Relaxed point defects in CdCuAgSiTe4 (I-4)

Each is one defect in a periodic cell, named by the atoms that it adds and removes. Nearby atoms may have rearranged, and its site needn't be the most stable one. Unless it was free, the lattice is the bulk crystal's, which may come from another functional.

One Te vacancy (Ag6Cd6Cu6Si6Te23, charge +2), relaxed in r2SCAN:
47
Lattice="-9.4622 3.1541 -5.9741 -3.1541 9.4622 5.9741 3.1541 9.4622 -5.9741" pbc="T T T"
Ag -6.327 9.473 -8.966
Te -7.885 7.693 -7.494
Te -4.646 11.161 -7.518
Te -7.878 14.002 -7.534
Cu -6.623 12.163 -6.396
Cd -9.456 9.52 -5.983
Cu -6.407 6.365 -5.908
Cu -6.319 18.914 -5.948
Cd -3.16 9.47 -5.832
Te -7.692 4.719 -4.464
Te 1.379 7.859 -4.496
Te -1.252 11.004 -4.506
Te -7.675 17.319 -4.489
Te -4.986 7.887 -4.422
Te -7.703 11.124 -4.416
Si -6.32 3.148 -3.025
Ag -9.441 6.335 -3.006
Si 0.031 9.416 -3
Si -6.342 9.506 -3.004
Ag -3.204 18.969 -2.979
Ag -3.163 6.303 -2.948
Ag -9.543 12.661 -2.946
Si -6.57 16.007 -2.709
Ag -2.748 12.243 -2.62
Te -1.541 1.778 -1.547
Te -4.665 4.393 -1.528
Te -7.899 8.116 -1.509
Te -1.599 8.133 -1.517
Te -11.021 10.781 -1.511
Te -4.796 10.868 -1.494
Te -1.608 14.46 -1.531
Te -4.745 17.157 -1.489
Te -7.975 14.426 -1.431
Cd -5.83 6.607 -0.436
Cu -3.044 3.119 0.001
Cu -3.192 9.504 -0.018
Cd -0.062 12.599 -0.031
Cu -3.194 15.787 0.007
Cd -6.313 12.663 0.073
Te -1.771 4.742 1.482
Te -8.122 11.045 1.487
Te -1.812 11.048 1.5
Te -4.505 14.221 1.527
Te -4.492 7.945 1.575
Si -3.13 6.29 2.957
Si -3.147 12.631 2.971
Cd -3.142 9.439 5.935

One Te vacancy (Ag6Cd6Cu6Si6Te23, charge -2), relaxed in r2SCAN:
47
Lattice="-9.4622 3.1541 -5.9741 -3.1541 9.4622 5.9741 3.1541 9.4622 -5.9741" pbc="T T T"
Ag -6.253 9.348 -9.128
Te -4.648 11.147 -7.68
Te -7.869 7.721 -7.497
Te -7.783 14.007 -7.446
Cu -6.236 12.403 -6.179
Cd -9.407 3.241 -6.007
Cu -6.303 6.361 -5.947
Cd -3.119 9.559 -5.921
Cd -4.82 13.866 -4.597
Te -7.541 17.336 -4.58
Te 1.43 7.917 -4.494
Te -4.939 7.965 -4.452
Te -7.637 11.104 -4.501
Te -1.169 11.071 -4.517
Te -7.635 4.768 -4.422
Si -6.078 15.748 -3.066
Si -6.188 3.209 -2.979
Si -6.344 9.5 -2.964
Si 0.1 9.484 -2.981
Ag -2.954 12.501 -2.977
Ag -9.41 12.744 -2.99
Ag -3.256 6.251 -2.877
Ag -9.325 6.463 -2.877
Te -1.57 1.844 -1.585
Te -11.019 10.895 -1.582
Te -1.589 14.506 -1.592
Te -1.57 8.176 -1.543
Te -4.72 10.924 -1.545
Te -7.855 14.557 -1.535
Te -4.709 17.303 -1.49
Te -7.655 8.103 -1.36
Te -4.957 4.665 -1.336
Cu -3.139 3.328 -0.158
Cu -9.401 9.516 -0.14
Cd -0.022 6.36 -0.002
Cu -3.233 9.473 0.03
Cd -6.341 12.727 -0.036
Cd 0.016 12.704 -0.042
Cu -3.17 15.874 -0.04
Te -4.611 7.699 1.273
Te -1.759 4.745 1.528
Te -8.061 11.072 1.463
Te -1.807 11.102 1.455
Te -4.505 14.287 1.507
Si -3.163 6.426 2.869
Ag -6.173 9.405 2.856
Si -3.142 12.683 2.946

One Te vacancy (Ag6Cd6Cu6Si6Te23, charge +1, atomic moments summing to 0.6 μB), relaxed in r2SCAN:
47
Lattice="-9.4622 3.1541 -5.9741 -3.1541 9.4622 5.9741 3.1541 9.4622 -5.9741" pbc="T T T"
Ag -6.303 9.474 -8.942
Te -7.9 7.695 -7.484
Te -4.649 11.193 -7.481
Te -7.911 14.014 -7.505
Cu -6.646 12.174 -6.377
Cu -6.387 6.354 -5.931
Cd -3.134 9.409 -5.897
Cu -6.363 18.901 -5.941
Te -7.696 4.729 -4.459
Te 1.38 7.865 -4.461
Te -1.293 10.999 -4.5
Te -4.993 7.895 -4.432
Te -7.721 11.119 -4.399
Te -7.661 17.326 -4.427
Si -6.332 3.144 -3.028
Ag -9.456 6.331 -2.986
Ag -3.161 6.31 -2.966
Si 0.023 9.435 -2.997
Si -6.336 9.507 -2.997
Si -6.289 15.698 -3.002
Ag -9.513 12.72 -2.904
Ag -3.237 18.945 -2.94
Ag -2.777 12.272 -2.617
Te -1.547 1.771 -1.546
Te -4.67 4.4 -1.537
Te -7.904 8.125 -1.496
Te -1.604 8.137 -1.517
Te -11.024 10.804 -1.527
Te -4.807 10.874 -1.467
Te -7.936 14.483 -1.462
Te -1.604 14.47 -1.517
Te -4.762 17.126 -1.508
Cd -5.84 6.605 -0.424
Cu -3.065 3.102 0.004
Cd -0.004 6.364 -0.004
Cu -3.185 9.509 -0.004
Cd -6.384 12.703 0.033
Cd -0.019 12.676 0.029
Cu -3.195 15.816 0.005
Te -1.784 4.736 1.484
Te -8.133 11.039 1.489
Te -1.806 11.071 1.502
Te -4.511 14.215 1.506
Te -4.496 7.952 1.581
Si -3.135 6.296 2.964
Si -3.16 12.639 2.972
Cd -3.147 9.434 5.953

One Te vacancy (Ag6Cd6Cu6Si6Te23, charge -1, atomic moments summing to 0.6 μB), relaxed in r2SCAN:
47
Lattice="-9.4622 3.1541 -5.9741 -3.1541 9.4622 5.9741 3.1541 9.4622 -5.9741" pbc="T T T"
Ag -6.245 9.447 -9.066
Te -4.602 11.203 -7.603
Te -7.859 7.734 -7.511
Te -7.798 14.042 -7.528
Cu -6.336 12.39 -6.221
Cu -6.323 6.398 -5.931
Cd -3.089 9.49 -5.934
Te -1.184 11.064 -4.557
Te -7.567 17.363 -4.557
Te 1.417 7.912 -4.525
Te -7.648 11.118 -4.476
Cd -4.941 13.843 -4.484
Te -7.624 4.769 -4.431
Te -4.924 7.958 -4.442
Si -6.161 3.243 -2.97
Si -6.324 9.507 -2.963
Si 0.08 9.47 -3.006
Ag -2.916 12.506 -2.964
Ag -9.438 12.735 -2.979
Si -6.221 15.755 -3.043
Ag -3.248 6.243 -2.864
Ag -9.284 6.508 -2.913
Te -1.561 1.833 -1.594
Te -11.001 10.867 -1.561
Te -4.703 10.944 -1.562
Te -1.559 14.504 -1.604
Te -4.708 17.219 -1.573
Te -1.58 8.185 -1.55
Te -7.883 14.531 -1.5
Te -7.618 8.1 -1.355
Te -4.945 4.681 -1.3
Cu -3.119 3.312 -0.163
Cu -9.365 9.496 -0.121
Cu -3.173 15.833 -0.061
Cd -0.022 6.371 -0.028
Cu -3.23 9.483 0.028
Cd -12.547 12.697 -0.045
Cd -6.319 12.705 -0.007
Cd 0.015 12.684 -0.048
Te -4.601 7.694 1.256
Te -1.741 4.749 1.511
Te -8.06 11.074 1.486
Te -1.8 11.096 1.457
Te -4.508 14.285 1.514
Ag -6.155 9.401 2.829
Si -3.139 6.43 2.854
Si -3.136 12.681 2.943

One Ag vacancy (Ag5Cd6Cu6Si6Te24, charge -1), relaxed in r2SCAN:
47
Lattice="-9.4622 3.1541 -5.9741 -3.1541 9.4622 5.9741 3.1541 9.4622 -5.9741" pbc="T T T"
Ag -6.307 9.456 -8.959
Te -7.817 14.023 -7.64
Te -7.892 7.666 -7.462
Te -4.714 11.255 -7.499
Cd -9.406 15.722 -6.057
Cd -3.158 9.463 -5.968
Cu -6.338 12.667 -6.04
Cd -9.405 3.203 -5.892
Cu -6.368 6.266 -5.918
Te -4.965 7.896 -4.467
Te 1.341 7.882 -4.468
Te -1.334 11.01 -4.467
Te -7.64 11.061 -4.499
Te -4.955 14.213 -4.497
Te -7.657 17.345 -4.493
Te -7.705 4.79 -4.302
Si -6.296 3.145 -3.025
Ag -3.188 6.296 -2.972
Si 0.006 9.445 -2.95
Si -6.323 9.474 -2.983
Ag -9.455 12.601 -2.98
Ag -3.125 12.642 -3.022
Si -6.319 15.766 -3.006
Te -7.958 8.059 -1.692
Te -1.561 1.806 -1.479
Te -4.736 4.488 -1.488
Te -1.59 8.074 -1.496
Te -11.064 10.833 -1.497
Te -4.709 10.846 -1.543
Te -7.901 14.428 -1.499
Te -1.575 14.426 -1.514
Te -4.742 17.122 -1.514
Cd -6.362 6.374 -0.094
Cu -9.413 9.428 -0.069
Cu -3.166 9.47 -0.005
Cd -6.304 12.612 -0.011
Cu -3.172 15.763 0.001
Cu -3.121 3.203 0.051
Cd -0.052 6.261 0.084
Te -4.544 7.896 1.495
Te -8.088 11.007 1.49
Te -1.784 11.049 1.494
Te -4.513 14.183 1.528
Te -1.76 4.673 1.667
Si -3.163 6.316 2.952
Ag -6.292 9.476 3.01
Si -3.144 12.608 2.993

One Si vacancy (Ag6Cd6Cu6Si5Te24, charge -4), loosely relaxed in r2SCAN:
47
Lattice="-9.4622 3.1541 -5.9741 -3.1541 9.4622 5.9741 3.1541 9.4622 -5.9741" pbc="T T T"
Cd -6.305 12.596 -11.922
Ag -6.192 9.379 -9.082
Si -3.147 12.553 -8.949
Ag -6.349 15.778 -8.809
Te -7.869 7.638 -7.476
Te -4.678 11.184 -7.475
Te -7.904 13.947 -7.336
Cd -2.951 9.353 -6.072
Cu -6.319 6.132 -5.982
Cd -9.419 9.467 -5.975
Cu -0.013 12.619 -5.973
Cu -6.481 18.958 -5.967
Cu -6.141 12.606 -5.937
Cd -3.268 15.563 -5.893
Cd -9.402 16.022 -5.91
Te -4.986 7.889 -4.548
Te -7.632 11.044 -4.453
Te -7.715 4.711 -4.356
Te 1.383 7.875 -4.388
Te -1.341 11.043 -4.412
Te -5.055 14.24 -4.371
Te -7.557 17.294 -4.422
Ag -3.13 6.337 -3.095
Ag -3.269 12.626 -3.136
Si -6.307 9.418 -2.985
Si 0.05 9.497 -2.953
Si -0.042 15.792 -3.001
Ag -9.389 12.75 -2.902
Ag -3.176 18.826 -2.817
Te -4.699 4.522 -1.57
Te -11.045 10.896 -1.61
Te -1.634 14.433 -1.575
Te -7.834 14.53 -1.587
Te -4.78 17.012 -1.598
Te -1.568 1.79 -1.518
Te -1.581 8.118 -1.514
Te -4.786 10.842 -1.492
Te -7.879 8.136 -1.432
Cd -6.531 12.704 -0.087
Cu -3.189 9.495 0.004
Cu -3.163 15.899 -0.033
Te -4.489 14.177 1.427
Te -1.788 4.736 1.525
Te -4.541 7.852 1.451
Te -8.117 10.986 1.527
Te -1.79 11.101 1.462
Si -3.16 12.638 2.958

One Si vacancy (Ag6Cd6Cu6Si5Te24, charge -3, atomic moments summing to 0.7 μB), relaxed in r2SCAN:
47
Lattice="-9.4622 3.1541 -5.9741 -3.1541 9.4622 5.9741 3.1541 9.4622 -5.9741" pbc="T T T"
Cd -6.305 12.613 -11.922
Ag -6.194 9.371 -9.022
Si -3.148 12.567 -8.946
Ag -6.344 15.778 -8.833
Te -7.856 7.627 -7.468
Te -4.666 11.177 -7.457
Te -7.905 13.941 -7.375
Cu -6.295 6.122 -5.99
Cd -2.937 9.337 -6.044
Cd -9.422 9.469 -5.975
Cu -6.173 12.598 -5.956
Cu -0.009 12.612 -5.975
Cu -6.458 18.937 -5.985
Cd -3.266 15.614 -5.904
Cd -9.397 15.955 -5.908
Te -4.983 7.885 -4.547
Te -7.704 4.72 -4.365
Te 1.388 7.868 -4.399
Te -7.646 11.052 -4.444
Te -1.355 11.06 -4.405
Te -5.091 14.256 -4.413
Te -7.539 17.286 -4.439
Ag -3.14 6.319 -3.09
Ag -3.276 12.663 -3.08
Si -6.293 9.435 -2.998
Si 0.027 9.481 -2.959
Ag -9.401 12.741 -2.88
Ag -3.174 18.842 -2.832
Te -11.054 10.883 -1.589
Te -7.817 14.533 -1.614
Te -4.768 17.019 -1.611
Te -1.567 1.796 -1.523
Te -4.709 4.527 -1.546
Te -7.872 8.142 -1.461
Te -1.594 8.109 -1.517
Te -4.785 10.859 -1.488
Te -1.624 14.431 -1.55
Cd -6.547 12.708 -0.082
Cu -3.187 9.501 0.001
Cu -3.161 15.89 -0.036
Te -4.495 14.176 1.422
Te -1.79 4.733 1.521
Te -4.539 7.866 1.462
Te -8.126 10.988 1.533
Te -1.787 11.083 1.48
Si -3.191 6.325 2.969
Si -3.16 12.643 2.958

One interstitial Te atom (Ag6Cd6Cu6Si6Te25, charge -2), loosely relaxed in r2SCAN:
49
Lattice="-9.4622 3.1541 -5.9741 -3.1541 9.4622 5.9741 3.1541 9.4622 -5.9741" pbc="T T T"
Ag -6.255 15.518 -9.029
Ag -6.179 9.511 -8.892
Te -4.587 11.35 -7.589
Te -7.825 7.705 -7.496
Te -7.889 13.915 -7.446
Cu -6.514 18.566 -6.141
Cd -9.413 9.497 -6.022
Cd -3.215 9.559 -5.958
Cu -6.13 12.648 -6.012
Cu -6.358 6.386 -5.869
Cd -3.304 16.173 -5.667
Te -7.534 4.628 -4.471
Te -1.264 11.033 -4.464
Te -7.57 11.068 -4.541
Te -7.814 17.198 -4.464
Te -4.923 7.909 -4.39
Te 1.444 7.912 -4.431
Te -4.969 14.266 -4.381
Te -3.465 4.165 -3.838
Si -5.807 3.253 -3.052
Si 0.006 9.42 -2.984
Si -6.298 9.486 -3.021
Ag -3.067 12.644 -3.017
Ag -9.333 12.364 -2.903
Si -6.421 15.721 -2.928
Ag -3.249 18.945 -2.935
Ag -3.686 6.442 -2.343
Te -7.912 8.035 -1.669
Te -1.556 1.873 -1.579
Te -8.088 14.464 -1.551
Te -1.607 8.082 -1.51
Te -11.062 10.758 -1.459
Te -4.763 10.903 -1.535
Te -1.497 14.462 -1.544
Te -4.83 17.124 -1.447
Te -5.083 4.551 -0.763
Cd -6.886 12.246 -0.254
Cu -3.169 9.529 -0.055
Cd 0.003 0.104 -0.049
Cu -3.029 3.244 0.046
Cd -0.129 12.483 -0.002
Cu -3.045 15.968 -0.046
Te -3.829 13.771 0.921
Te -8.376 10.553 1.432
Te -1.61 4.732 1.541
Te -4.43 8.042 1.633
Te -1.641 10.756 1.611
Si -3.068 6.298 2.91
Si -2.94 12.543 2.895

One interstitial Te atom (Ag6Cd6Cu6Si6Te25, charge -1, atomic moments summing to 0.6 μB), loosely relaxed in r2SCAN:
49
Lattice="-9.4622 3.1541 -5.9741 -3.1541 9.4622 5.9741 3.1541 9.4622 -5.9741" pbc="T T T"
Ag -6.226 15.568 -9.023
Ag -6.194 9.499 -8.937
Te -4.597 11.315 -7.607
Te -7.846 7.703 -7.538
Te -7.86 13.911 -7.495
Cu -6.488 18.65 -6.086
Cd -9.413 9.46 -6.003
Cd -3.199 9.523 -5.991
Cu -6.146 12.629 -6.041
Cu -6.386 6.378 -5.924
Cd -3.308 16.152 -5.711
Te -7.535 4.634 -4.487
Te -1.292 11.005 -4.466
Te -7.597 11.083 -4.548
Te -7.769 17.202 -4.466
Te -4.977 7.93 -4.445
Te 1.406 7.87 -4.448
Te -4.948 14.232 -4.421
Te -3.378 4.336 -3.691
Si -5.891 3.206 -3.058
Si 0.013 9.412 -2.998
Si -6.326 9.494 -3.044
Ag -3.101 12.603 -3.015
Si -6.373 15.711 -2.951
Ag -9.352 12.415 -2.927
Ag -3.189 18.927 -2.886
Ag -3.733 6.648 -2.321
Te -7.933 8.077 -1.647
Te -1.515 14.419 -1.556
Te -1.56 1.86 -1.513
Te -1.561 8.108 -1.474
Te -11.058 10.786 -1.459
Te -4.771 10.864 -1.548
Te -8.042 14.46 -1.541
Te -4.797 17.091 -1.457
Te -5.041 4.537 -0.852
Cd -6.792 12.33 -0.212
Cd -0.004 0.06 -0.015
Cu -3.175 9.518 -0.046
Cd -0.063 12.483 -0.029
Cu -3.075 15.86 -0.035
Cu -3.061 3.222 0.111
Te -3.969 13.694 0.947
Te -8.266 10.606 1.441
Te -1.643 4.736 1.568
Te -4.434 8.009 1.626
Te -1.645 10.794 1.577
Si -2.973 12.49 2.934
Si -3.081 6.301 2.951

One interstitial Te atom (Ag6Cd6Cu6Si6Te25, charge -3, atomic moments summing to 0.6 μB), loosely relaxed in r2SCAN:
49
Lattice="-9.4622 3.1541 -5.9741 -3.1541 9.4622 5.9741 3.1541 9.4622 -5.9741" pbc="T T T"
Ag -6.249 15.508 -9.041
Ag -6.136 9.538 -8.885
Te -7.799 7.747 -7.567
Te -4.584 11.358 -7.575
Te -7.882 13.921 -7.451
Cu -6.493 18.553 -6.149
Cd -9.379 9.471 -6.043
Cd -3.229 9.564 -5.965
Cu -6.159 12.621 -6.016
Cu -6.415 6.416 -5.896
Cd -3.317 16.163 -5.623
Te -7.544 4.63 -4.497
Te -7.599 11.068 -4.512
Te -7.809 17.189 -4.469
Te -4.946 7.905 -4.409
Te 1.434 7.892 -4.413
Te -1.302 11.034 -4.424
Te -4.99 14.242 -4.38
Te -3.39 4.176 -3.838
Si -5.748 3.296 -3.054
Si 0.008 9.421 -2.978
Si -6.306 9.475 -3.019
Ag -3.085 12.67 -2.992
Ag -9.356 12.373 -2.876
Si -6.434 15.703 -2.919
Ag -3.282 18.944 -2.882
Ag -3.672 6.478 -2.389
Te -7.904 8.007 -1.669
Te -1.474 14.49 -1.575
Te -1.644 1.828 -1.519
Te -1.588 8.061 -1.517
Te -4.766 10.891 -1.538
Te -8.101 14.461 -1.526
Te -11.066 10.759 -1.437
Te -4.844 17.114 -1.438
Te -5.022 4.631 -0.769
Cd -6.88 12.236 -0.235
Cu -3.156 9.513 -0.078
Cu -3.045 15.963 -0.054
Cd -0.032 0.108 -0.033
Cd -0.147 12.491 -0.008
Cu -3.065 3.236 0.12
Te -3.737 13.707 0.809
Te -8.367 10.545 1.436
Te -1.586 4.741 1.548
Te -4.44 8.078 1.641
Te -1.621 10.734 1.584
Si -3.048 6.33 2.885
Si -2.967 12.521 2.878

One interstitial Ag atom (Ag7Cd6Cu6Si6Te24, charge +1), relaxed in r2SCAN:
49
Lattice="-9.4622 3.1541 -5.9741 -3.1541 9.4622 5.9741 3.1541 9.4622 -5.9741" pbc="T T T"
Ag -6.165 9.648 -9.003
Te -7.897 7.668 -7.505
Te -7.786 13.923 -7.548
Te -4.649 11.3 -7.447
Cd -9.348 15.66 -6.069
Cu -6.288 6.325 -6.006
Cd -9.457 9.498 -5.972
Cd -3.108 9.453 -5.954
Cu -6.273 12.605 -5.954
Cu -0.021 12.645 -5.964
Te -7.633 4.757 -4.474
Te -4.963 7.91 -4.494
Te 1.339 7.947 -4.531
Te -7.653 11.055 -4.469
Te -4.934 14.212 -4.475
Te -7.635 17.342 -4.491
Te -1.349 11.063 -4.45
Si -6.272 3.182 -3.008
Ag -9.428 6.353 -3.011
Ag -3.194 6.385 -2.97
Si -6.31 9.47 -3.007
Si -0.009 9.477 -2.993
Ag -9.454 12.637 -3.017
Ag -3.186 12.606 -2.998
Si -6.294 15.758 -2.992
Ag -3.147 18.918 -2.976
Te -1.539 14.383 -1.564
Te -1.62 1.77 -1.462
Te -4.709 4.539 -1.521
Te -7.871 8.121 -1.517
Te -1.571 8.127 -1.513
Te -11.003 10.832 -1.535
Te -4.733 10.821 -1.526
Te -7.889 14.419 -1.537
Te -4.719 17.118 -1.517
Cd -6.35 12.581 -0.053
Cd -6.289 6.325 -0.016
Cu -9.451 9.485 -0.017
Cu -3.178 9.462 -0.018
Cd -12.542 12.642 -0.032
Cu -3.196 15.711 -0.028
Te -1.784 4.744 1.491
Te -4.502 7.897 1.511
Te -8.102 11.029 1.519
Te -1.83 11.046 1.495
Te -4.596 14.169 1.544
Ag -1.52 14.306 1.485
Si -3.116 6.337 2.956
Si -3.222 12.577 3.018

One interstitial Cd atom (Ag6Cd7Cu6Si6Te24, charge +2), relaxed in r2SCAN:
49
Lattice="-9.4622 3.1541 -5.9741 -3.1541 9.4622 5.9741 3.1541 9.4622 -5.9741" pbc="T T T"
Ag -6.054 9.836 -9.14
Te -7.78 13.883 -7.551
Te -7.965 7.636 -7.498
Te -4.635 11.329 -7.394
Cd -9.347 15.602 -6.108
Cu -6.336 6.333 -5.984
Cd -3.132 9.438 -5.91
Cu -6.297 12.598 -5.908
Cu -0.046 12.635 -5.928
Te 1.301 7.987 -4.552
Te -5.002 7.91 -4.474
Te -4.975 14.239 -4.457
Te -7.665 17.334 -4.498
Te -7.651 4.769 -4.427
Te -7.679 11.047 -4.445
Te -1.373 11.059 -4.414
Si -6.268 3.199 -2.971
Ag -9.451 6.364 -2.979
Si -6.344 9.464 -2.977
Ag -9.481 12.64 -3.012
Ag -3.263 12.582 -3.008
Ag -3.202 18.882 -2.951
Ag -3.245 6.396 -2.939
Si -0.062 9.471 -2.945
Si -6.339 15.739 -2.941
Te -1.562 14.344 -1.569
Te -4.713 4.549 -1.479
Te -7.899 8.118 -1.481
Te -1.611 8.115 -1.477
Te -11.016 10.83 -1.515
Te -4.76 10.812 -1.503
Te -7.943 14.414 -1.501
Te -4.751 17.091 -1.473
Te -1.684 1.715 -1.413
Cd -6.302 6.337 0.01
Cd -0.021 6.35 0.034
Cu -9.455 9.506 0.007
Cu -3.202 9.472 0.011
Cd -6.376 12.575 -0.044
Cd -12.507 12.664 -0.025
Cu -3.22 15.66 0.006
Te -1.807 4.734 1.515
Te -4.519 7.906 1.544
Te -1.863 11.066 1.52
Cd -1.445 14.396 1.523
Te -8.115 11.035 1.556
Te -4.632 14.151 1.598
Si -3.126 6.345 2.969
Si -3.309 12.515 3.084

One interstitial Si atom (Ag6Cd6Cu6Si7Te24, charge +2), loosely relaxed in r2SCAN:
49
Lattice="-9.4622 3.1541 -5.9741 -3.1541 9.4622 5.9741 3.1541 9.4622 -5.9741" pbc="T T T"
Cd -6.365 12.623 -11.835
Ag -6.332 9.453 -8.906
Si -3.198 12.637 -8.919
Ag -6.328 15.753 -8.92
Te -4.765 11.277 -7.462
Te -7.935 7.679 -7.448
Te -7.909 13.984 -7.442
Cd -3.308 15.732 -6.093
Cu -6.367 6.322 -5.965
Cd -3.188 9.486 -5.964
Cu -6.316 12.654 -5.958
Cd -9.433 15.851 -6.024
Cu -6.353 18.966 -5.966
Cd -9.482 9.468 -5.918
Cu -0.079 12.67 -5.891
Te -4.962 7.864 -4.469
Te -7.623 11.035 -4.472
Te -7.678 4.746 -4.431
Te 1.31 7.875 -4.384
Te -1.378 11.036 -4.438
Te -4.971 14.207 -4.434
Te -7.677 17.392 -4.445
Ag -3.21 18.876 -3.066
Ag -3.173 6.326 -2.956
Si -6.325 9.418 -3.016
Ag -3.06 12.725 -3.037
Si -6.319 15.812 -3
Si -0.028 9.484 -2.945
Ag -9.373 12.545 -2.94
Si 0.053 15.788 -2.909
Te -4.709 10.892 -1.603
Te -4.748 4.535 -1.495
Te -1.603 8.108 -1.473
Te -7.946 8.164 -1.517
Te -11.062 10.907 -1.462
Te -7.938 14.489 -1.544
Te -1.592 14.49 -1.482
Te -4.75 17.158 -1.499
Te -1.651 1.808 -1.426
Cu -3.133 9.534 0.025
Cd -6.376 12.745 -0.037
Cu -3.181 15.827 0.023
Si -4.698 10.706 1.387
Te -4.516 7.795 1.452
Te -8.15 11.1 1.495
Te -4.508 14.23 1.526
Te -1.818 4.745 1.566
Te -1.715 11.067 1.6
Si -3.213 12.623 3.034

One interstitial Si atom (Ag6Cd6Cu6Si7Te24, charge +1, atomic moments summing to 0.6 μB), loosely relaxed in r2SCAN:
49
Lattice="-9.4622 3.1541 -5.9741 -3.1541 9.4622 5.9741 3.1541 9.4622 -5.9741" pbc="T T T"
Cd -6.348 12.579 -11.802
Ag -6.364 9.398 -8.875
Si -3.197 12.661 -8.919
Te -8.042 7.572 -7.58
Te -4.762 11.266 -7.48
Te -7.873 13.971 -7.487
Cu -6.433 6.338 -6.041
Cd -3.192 9.469 -5.973
Cu -6.313 12.631 -5.963
Cd -9.365 15.832 -6.025
Cd -3.228 15.794 -6.014
Cu -0.13 12.675 -5.833
Te -5.003 7.851 -4.519
Te -7.659 10.996 -4.524
Te -4.971 14.222 -4.459
Te -7.675 4.754 -4.442
Te 1.292 7.856 -4.367
Te -1.429 11.025 -4.399
Te -7.653 17.416 -4.444
Ag -9.434 6.322 -2.957
Ag -3.219 6.373 -2.968
Si -6.316 9.437 -3.047
Ag -9.357 12.509 -2.965
Ag -3.094 12.758 -3
Si -6.314 15.818 -3.008
Si -0.047 9.472 -2.935
Si 0.08 15.761 -2.902
Te -4.728 10.897 -1.622
Te -7.941 14.491 -1.57
Te -4.751 4.553 -1.473
Te -1.637 8.123 -1.451
Te -7.898 8.169 -1.507
Te -1.561 14.47 -1.451
Te -4.733 17.182 -1.529
Te -11.031 10.884 -1.441
Te -1.668 1.797 -1.27
Cd -6.356 12.764 -0.052
Cd -0.019 6.245 -0.044
Cu -9.444 9.516 0.032
Cu -3.186 15.838 -0.004
Cu -3.151 9.596 0.071
Si -4.672 10.792 1.49
Te -1.594 11.029 1.539
Te -8.129 11.137 1.522
Te -4.562 14.303 1.502
Te -1.795 4.721 1.569
Te -4.486 7.831 1.553
Si -3.385 12.435 2.852
Ag -6.305 9.54 3.026

Te in place of one Ag atom (Ag5Cd6Cu6Si6Te25, charge +3), relaxed in r2SCAN:
48
Lattice="-9.4622 3.1541 -5.9741 -3.1541 9.4622 5.9741 3.1541 9.4622 -5.9741" pbc="T T T"
Ag -6.31 9.428 -8.968
Te -6.363 15.743 -8.987
Si -3.095 12.543 -8.854
Te -7.85 7.626 -7.485
Te -4.753 11.218 -7.495
Te -8.028 13.827 -7.413
Cd -9.362 9.49 -6.067
Cu -6.261 6.315 -5.964
Cd -3.142 9.439 -6.018
Cu -6.291 12.586 -5.989
Cu 0 12.591 -5.983
Cd -3.156 15.707 -5.883
Te -7.515 4.593 -4.53
Te 1.339 7.829 -4.483
Te -4.909 7.877 -4.458
Te -1.377 11.036 -4.489
Te -7.675 11.062 -4.459
Te -5 14.168 -4.463
Te -7.651 17.361 -4.481
Si -0.08 9.384 -3.095
Si -6.221 9.526 -3.072
Ag -3.142 6.3 -2.965
Ag -3.164 12.615 -3.019
Ag -9.467 12.651 -2.985
Si -6.328 15.77 -3.005
Ag -3.151 18.938 -2.95
Si -0.069 15.837 -2.89
Te -4.727 17.116 -1.553
Te -1.558 1.814 -1.528
Te -4.719 4.529 -1.474
Te -1.595 8.123 -1.489
Te -11.014 10.843 -1.506
Te -4.721 10.834 -1.499
Te -7.879 14.403 -1.516
Te -1.62 14.396 -1.514
Te -7.748 8.243 -1.439
Cu -9.459 9.5 0.027
Cu -3.191 9.471 0.002
Cd -6.273 12.658 0.005
Cu -3.194 15.757 -0.031
Cd -0.072 18.878 -0.035
Cd -0.051 12.686 0.064
Te -1.93 4.885 1.425
Te -4.51 7.898 1.529
Te -1.81 11.024 1.503
Te -8.092 11.062 1.522
Te -4.505 14.218 1.535
Si -3.139 12.622 2.963

Te in place of one Ag atom (Ag5Cd6Cu6Si6Te25, charge +1), loosely relaxed in r2SCAN:
48
Lattice="-9.4622 3.1541 -5.9741 -3.1541 9.4622 5.9741 3.1541 9.4622 -5.9741" pbc="T T T"
Te -6.812 15.227 -9.268
Ag -6.288 9.388 -8.965
Si -3.046 12.515 -8.93
Te -4.727 11.227 -7.528
Te -7.86 7.652 -7.436
Te -8.147 13.769 -7.34
Cd -3.153 9.442 -6.003
Cu -6.243 12.61 -6.006
Cu -0.05 12.589 -5.973
Cu -6.244 6.349 -5.94
Cd 3.096 9.449 -5.939
Cd -9.354 9.471 -5.907
Cd -9.525 15.939 -5.852
Te -7.462 4.563 -4.532
Te -1.365 11.001 -4.458
Te -4.938 14.246 -4.533
Te -7.574 17.397 -4.498
Te 1.34 7.816 -4.444
Te -4.898 7.918 -4.422
Te -7.59 11.097 -4.438
Ag -3.119 12.7 -3.064
Si -0.145 9.297 -3.026
Si -6.177 9.568 -2.956
Ag -9.424 12.643 -2.961
Si -6.287 15.777 -3.009
Ag -3.203 6.246 -2.948
Te -7.829 8.211 -1.685
Te -1.565 1.822 -1.472
Te -4.769 4.498 -1.453
Te -11.032 10.869 -1.485
Te -4.596 10.932 -1.514
Te -7.848 14.436 -1.5
Te -1.604 14.455 -1.527
Te -4.717 17.131 -1.524
Te -1.64 8.007 -1.435
Cd -6.376 6.429 -0.095
Cu -9.363 9.485 -0.087
Cu -3.139 9.504 0.026
Cd -6.25 12.641 0.002
Cu -3.199 15.758 0.003
Te -1.981 4.881 1.462
Te -4.551 7.947 1.49
Te -8.017 10.995 1.482
Te -1.778 11.061 1.55
Te -4.504 14.207 1.566
Si -3.217 6.445 3.044
Ag -6.278 9.486 3.026
Si -3.149 12.626 3.022
